Relaxed point defects in Sc4SSe3Cl4 (P21/m)

Each is one defect in a periodic cell, named by the atoms that it adds and removes. Nearby atoms may have rearranged, and its site needn't be the most stable one. Unless it was free, the lattice is the bulk crystal's, which may come from another functional.

One Cl vacancy (Cl31S8Sc32Se24, charge -1, atomic moments summing to 1.3 μB), relaxed in HSE06:
95
Lattice="-0.0034 7.4526 -7.3985 -0.0034 -7.4526 -7.3985 -21.131 0 -0.0446" pbc="T T T"
Se -3.912 0.932 -13.876
Sc -17.265 0.934 -13.816
Sc -11.919 0.927 -13.768
Sc -6.574 0.933 -13.73
Sc -1.248 0.932 -13.701
Cl -17.253 -0.924 -12.171
Cl -11.91 -0.936 -12.107
Cl -6.592 -0.932 -12.071
Cl -1.239 -0.916 -12.042
Cl -14.561 -2.802 -10.186
Cl -9.224 -2.794 -10.154
Cl -14.536 0.929 -10.176
Cl -9.228 0.933 -10.152
Cl -14.56 4.661 -10.186
Cl -9.224 4.659 -10.155
Cl -19.925 -2.828 -10.115
Cl -3.822 -2.803 -10.081
Cl -3.878 0.934 -10.073
Cl -19.926 4.687 -10.114
Cl -3.821 4.669 -10.082
Sc -19.903 -4.713 -8.459
Sc -14.571 -4.656 -8.515
Sc -9.213 -4.652 -8.487
Sc -14.6 -0.942 -8.515
Sc -9.21 -0.931 -8.488
Sc -14.602 2.8 -8.515
Sc -9.21 2.796 -8.489
Se -17.235 -4.678 -8.386
Sc -3.84 -4.657 -8.412
Se -17.254 -0.922 -8.426
Sc -3.807 -0.94 -8.41
Se -17.256 2.78 -8.439
Sc -3.806 2.807 -8.409
Se -11.896 -4.661 -8.304
Se -6.54 -4.66 -8.272
Sc -19.904 -1.195 -8.256
Se -11.897 -0.934 -8.309
Se -6.536 -0.932 -8.275
Se -11.898 2.795 -8.306
Se -6.536 2.797 -8.275
Sc -19.903 3.053 -8.256
Se -11.895 6.521 -8.308
Se -6.541 6.527 -8.272
S -1.286 -0.92 -8.192
S -1.286 2.782 -8.19
S -1.299 -4.68 -8.124
S -1.3 6.545 -8.125
S -19.835 0.93 -6.837
S -19.827 -6.522 -6.655
Se -14.579 -6.524 -6.585
Se -9.238 -6.52 -6.558
S -19.823 -2.986 -6.551
Se -14.593 -2.803 -6.579
Se -9.242 -2.792 -6.558
Se -14.613 0.929 -6.585
Se -9.247 0.933 -6.558
Se -14.593 4.664 -6.581
Se -9.241 4.656 -6.558
S -19.822 4.847 -6.553
Sc -17.306 -2.789 -6.471
Se -3.904 -2.806 -6.478
Sc -17.291 0.935 -6.49
Se -3.893 0.933 -6.481
Sc -17.306 4.635 -6.47
Se -3.903 4.672 -6.476
Sc -11.931 -2.791 -6.377
Sc -1.205 -2.773 -6.373
Sc -11.931 0.928 -6.385
Sc -6.566 0.933 -6.351
Sc -1.229 0.93 -6.403
Sc -1.205 4.638 -6.374
Sc -11.931 4.655 -6.378
Sc -6.557 -2.789 -6.343
Sc -6.556 4.655 -6.344
Cl -17.249 -4.672 -4.76
Cl -17.342 -0.915 -4.813
Cl -17.344 2.771 -4.799
Cl -11.907 -4.658 -4.712
Cl -6.589 -4.655 -4.672
Cl -11.917 -0.928 -4.71
Cl -6.572 -0.926 -4.676
Cl -1.17 -0.905 -4.697
Cl -11.917 2.789 -4.715
Cl -6.572 2.791 -4.676
Cl -1.17 2.769 -4.701
Cl -1.234 -4.674 -4.643
Cl -19.916 0.931 -2.773
Cl -14.553 0.932 -2.782
Cl -9.22 0.933 -2.749
Cl -3.823 0.932 -2.681
Sc -19.902 -0.878 -1.061
Sc -14.567 -0.936 -1.118
Sc -9.21 -0.936 -1.089
Se -17.232 -0.919 -0.976
Sc -3.837 -0.932 -1.013

One Cl vacancy (Cl31S8Sc32Se24, charge -3), relaxed in HSE06:
95
Lattice="-0.0034 7.4526 -7.3985 -0.0034 -7.4526 -7.3985 -21.131 0 -0.0446" pbc="T T T"
Sc -17.295 0.93 -13.862
Sc -11.936 0.929 -13.79
Sc -6.55 0.933 -13.752
Se -3.919 0.932 -13.837
Sc -1.222 0.931 -13.752
Cl -17.228 -0.917 -12.194
Cl -11.891 -0.936 -12.121
Cl -6.62 -0.935 -12.088
Cl -1.26 -0.909 -12.069
Cl -14.542 -2.803 -10.167
Cl -14.512 0.931 -10.158
Cl -9.232 0.931 -10.15
Cl -14.541 4.665 -10.165
Cl -19.922 -2.823 -10.102
Cl -9.227 -2.796 -10.149
Cl -3.846 -2.806 -10.058
Cl -3.899 0.932 -10.05
Cl -19.923 4.683 -10.098
Cl -9.227 4.659 -10.149
Cl -3.845 4.67 -10.06
Sc -14.599 -4.661 -8.482
Sc -9.215 -4.651 -8.468
Se -17.27 -0.916 -8.476
Sc -14.642 -0.947 -8.494
Sc -9.215 -0.931 -8.478
Se -17.272 2.772 -8.478
Sc -14.643 2.809 -8.493
Sc -9.216 2.793 -8.477
Sc -19.904 -4.708 -8.401
Se -17.233 -4.664 -8.422
Sc -3.815 -4.662 -8.372
Sc -3.774 -0.95 -8.384
Sc -3.774 2.814 -8.386
Se -11.897 -4.662 -8.318
Se -6.547 -4.66 -8.287
Se -11.901 -0.933 -8.32
Se -6.547 -0.932 -8.287
Se -11.902 2.794 -8.32
Se -6.547 2.794 -8.288
Se -11.897 6.522 -8.319
Se -6.547 6.524 -8.284
S -1.304 -4.665 -8.164
Sc -19.901 -1.209 -8.246
S -1.272 -0.916 -8.227
S -1.273 2.784 -8.23
Sc -19.902 3.069 -8.244
S -1.305 6.526 -8.164
S -19.83 0.929 -6.83
S -19.824 -6.52 -6.584
Se -14.569 -6.521 -6.554
Se -9.238 -6.521 -6.561
Se -14.588 -2.805 -6.558
Se -9.24 -2.787 -6.56
Se -14.611 0.929 -6.569
Se -9.241 0.93 -6.558
Se -14.587 4.669 -6.559
Se -9.239 4.65 -6.561
S -19.824 -2.981 -6.507
Sc -17.328 -2.78 -6.505
Sc -17.303 0.929 -6.525
Se -3.882 0.933 -6.462
Sc -17.327 4.636 -6.507
S -19.824 4.844 -6.506
Sc -11.948 -2.792 -6.403
Sc -6.531 -2.792 -6.369
Se -3.902 -2.812 -6.445
Sc -1.192 -2.777 -6.408
Sc -11.94 0.93 -6.415
Sc -6.544 0.931 -6.379
Sc -1.212 0.936 -6.441
Sc -1.192 4.64 -6.407
Sc -11.948 4.654 -6.403
Sc -6.531 4.653 -6.368
Se -3.902 4.674 -6.444
Cl -17.223 -4.678 -4.793
Cl -17.334 -0.907 -4.83
Cl -17.335 2.766 -4.83
Cl -11.888 -4.656 -4.725
Cl -6.617 -4.654 -4.687
Cl -1.258 -4.683 -4.671
Cl -11.916 -0.925 -4.73
Cl -6.584 -0.925 -4.694
Cl -1.176 -0.9 -4.731
Cl -11.916 2.786 -4.73
Cl -6.582 2.786 -4.692
Cl -1.177 2.767 -4.725
Cl -14.545 0.932 -2.767
Cl -19.919 0.932 -2.725
Cl -9.221 0.932 -2.741
Cl -3.831 0.932 -2.655
Sc -14.596 -0.928 -1.085
Sc -9.212 -0.938 -1.07
Sc -19.901 -0.88 -1.002
Se -17.231 -0.93 -1.021
Sc -3.812 -0.928 -0.974

One Cl vacancy (Cl31S8Sc32Se24, charge -2, atomic moments summing to 0.7 μB), relaxed in HSE06:
95
Lattice="-0.0034 7.4526 -7.3985 -0.0034 -7.4526 -7.3985 -21.131 0 -0.0446" pbc="T T T"
Sc -17.293 0.959 -13.864
Sc -11.93 0.929 -13.782
Se -3.917 0.914 -13.845
Sc -1.217 0.974 -13.758
Sc -6.553 0.935 -13.746
Cl -17.22 -0.911 -12.174
Cl -11.89 -0.937 -12.114
Cl -6.612 -0.934 -12.077
Cl -1.262 -0.903 -12.061
Cl -14.528 -2.801 -10.183
Cl -9.223 -2.791 -10.158
Cl -14.52 0.93 -10.165
Cl -14.545 4.665 -10.186
Cl -9.221 4.663 -10.158
Cl -19.921 -2.837 -10.102
Cl -3.855 -2.808 -10.063
Cl -9.226 0.936 -10.149
Cl -3.885 0.931 -10.065
Cl -19.923 4.688 -10.103
Cl -3.832 4.669 -10.063
Sc -14.598 -4.661 -8.489
Sc -9.21 -4.646 -8.48
Sc -14.615 -0.956 -8.51
Sc -9.211 -0.933 -8.486
Sc -14.609 2.808 -8.513
Sc -9.212 2.803 -8.487
Sc -19.904 -4.747 -8.389
Sc -3.808 -4.672 -8.374
Se -17.223 -4.634 -8.411
Sc -3.793 -0.952 -8.401
Se -17.257 -0.907 -8.446
Se -17.254 2.789 -8.427
Sc -3.801 2.8 -8.402
Se -11.892 -4.661 -8.313
Se -6.542 -4.656 -8.279
Sc -19.903 -1.221 -8.255
Se -11.899 -0.931 -8.313
Se -6.54 -0.928 -8.28
Se -11.9 2.794 -8.313
Se -6.541 2.796 -8.28
Se -11.894 6.519 -8.315
Se -6.542 6.522 -8.28
S -1.307 -4.63 -8.162
S -1.283 -0.903 -8.194
S -1.288 2.79 -8.187
Sc -19.903 3.058 -8.25
S -1.301 6.547 -8.152
S -19.83 0.925 -6.842
S -19.82 -6.573 -6.597
Se -14.57 -6.535 -6.568
Se -9.236 -6.517 -6.561
Se -14.587 -2.799 -6.558
Se -9.238 -2.786 -6.555
Se -14.602 0.932 -6.586
Se -9.236 0.936 -6.561
Se -14.582 4.656 -6.567
Se -9.236 4.657 -6.556
S -19.818 -2.978 -6.513
Sc -17.311 -2.774 -6.486
Se -3.903 -2.801 -6.455
Sc -17.291 0.93 -6.491
Se -3.886 0.931 -6.472
Sc -17.305 4.676 -6.475
Se -3.903 4.66 -6.468
S -19.818 4.827 -6.528
Sc -11.934 -2.798 -6.39
Sc -6.544 -2.795 -6.355
Sc -1.197 -2.771 -6.386
Sc -11.926 0.928 -6.393
Sc -6.552 0.932 -6.357
Sc -1.22 0.939 -6.4
Sc -11.93 4.657 -6.387
Sc -1.198 4.666 -6.373
Sc -6.546 4.658 -6.349
Cl -17.229 -4.661 -4.781
Cl -17.324 -0.908 -4.805
Cl -17.321 2.782 -4.822
Cl -11.894 -4.658 -4.716
Cl -6.6 -4.656 -4.677
Cl -1.243 -4.664 -4.65
Cl -11.909 -0.93 -4.719
Cl -6.581 -0.926 -4.682
Cl -1.18 -0.899 -4.701
Cl -11.908 2.789 -4.72
Cl -6.582 2.79 -4.68
Cl -1.182 2.779 -4.703
Cl -14.537 0.931 -2.77
Cl -19.916 0.922 -2.743
Cl -9.218 0.936 -2.748
Cl -3.836 0.933 -2.667
Sc -14.58 -0.934 -1.101
Sc -9.209 -0.93 -1.083
Sc -19.897 -0.881 -1.024
Se -17.226 -0.911 -1.016
Sc -3.821 -0.923 -0.991
